Relaxed structures from a DFT study of gaseous Ta(NtBu)(NEtMe); name: (tert-butylimido)(ethylmethylamido)tantalum

They can include metastable forms and fragments. An ion may have rearranged or come apart. Learned potentials proposed many of the starting structures.

The neutral form of Ta(NtBu)(NEtMe) (7 C, 17 H, 2 N and 1 Ta atoms, singlet), relaxed in ωB97X-D3(BJ):
27
pbc="F F F"
Ta -0.854 0.26 -1.918
C 3.138 0.52 -1.401
C 1.948 0.486 -0.431
C 2.042 -0.747 0.479
C 1.915 1.769 0.411
N 0.726 0.403 -1.197
H 3.152 -0.39 -2.019
H 4.09 0.585 -0.849
H 3.06 1.391 -2.07
H 2.972 -0.727 1.07
H 2.028 -1.668 -0.124
H 1.189 -0.778 1.174
H 1.055 1.756 1.099
H 2.837 1.87 1.007
H 1.818 2.651 -0.24
C -2.028 -1.518 1.496
C -2.01 -0.084 0.97
N -2.128 -0.003 -0.478
C -3.469 -0.216 -1.014
H -1.195 -2.092 1.061
H -2.967 -2.036 1.244
H -1.925 -1.529 2.593
H -1.066 0.403 1.252
H -2.825 0.503 1.434
H -4.179 0.545 -0.647
H -3.863 -1.219 -0.78
H -3.461 -0.136 -2.122

The cation of Ta(NtBu)(NEtMe) (7 C, 17 H, 2 N and 1 Ta atoms, charge +1, doublet), relaxed in ωB97X-D3(BJ):
27
pbc="F F F"
Ta -1.115 0.161 1.108
C 2.145 -2.057 1.562
C 1.666 -1.204 0.379
C 1.436 -2.077 -0.861
C 2.664 -0.077 0.084
N 0.397 -0.599 0.751
H 3.106 -2.532 1.318
H 2.287 -1.435 2.46
H 1.417 -2.851 1.791
H 2.378 -2.559 -1.161
H 0.696 -2.864 -0.652
H 1.075 -1.473 -1.708
H 2.317 0.55 -0.751
H 3.641 -0.503 -0.19
H 2.803 0.564 0.968
C -3.348 1.562 1.054
C -2.746 1.845 -0.328
N -1.47 1.133 -0.488
C -0.806 1.328 -1.767
H -4.304 2.085 1.191
H -3.596 0.486 1.201
H -2.705 1.932 1.884
H -2.585 2.929 -0.443
H -3.454 1.521 -1.11
H -0.58 2.396 -1.922
H -1.452 0.982 -2.59
H 0.13 0.758 -1.781

The anion of Ta(NtBu)(NEtMe) (7 C, 17 H, 2 N and 1 Ta atoms, charge -1, doublet), relaxed in ωB97X-D3(BJ):
27
pbc="F F F"
Ta -0.928 0.902 -1.195
C 3.22 0.937 -1.322
C 2.131 0.422 -0.361
C 2.266 -1.107 -0.221
C 2.325 1.076 1.02
N 0.839 0.759 -0.88
H 3.081 0.482 -2.315
H 4.237 0.7 -0.957
H 3.125 2.028 -1.437
H 3.267 -1.4 0.147
H 2.09 -1.584 -1.198
H 1.508 -1.488 0.482
H 1.556 0.709 1.718
H 3.324 0.858 1.443
H 2.204 2.167 0.932
C -1.57 -1.368 1.322
C -2.863 -0.799 0.75
N -2.63 0.131 -0.327
C -3.873 0.649 -0.869
H -0.923 -0.56 1.7
H -1.003 -1.898 0.541
H -1.78 -2.071 2.147
H -3.438 -0.309 1.569
H -3.505 -1.64 0.401
H -4.475 1.189 -0.107
H -4.513 -0.153 -1.296
H -3.671 1.368 -1.687
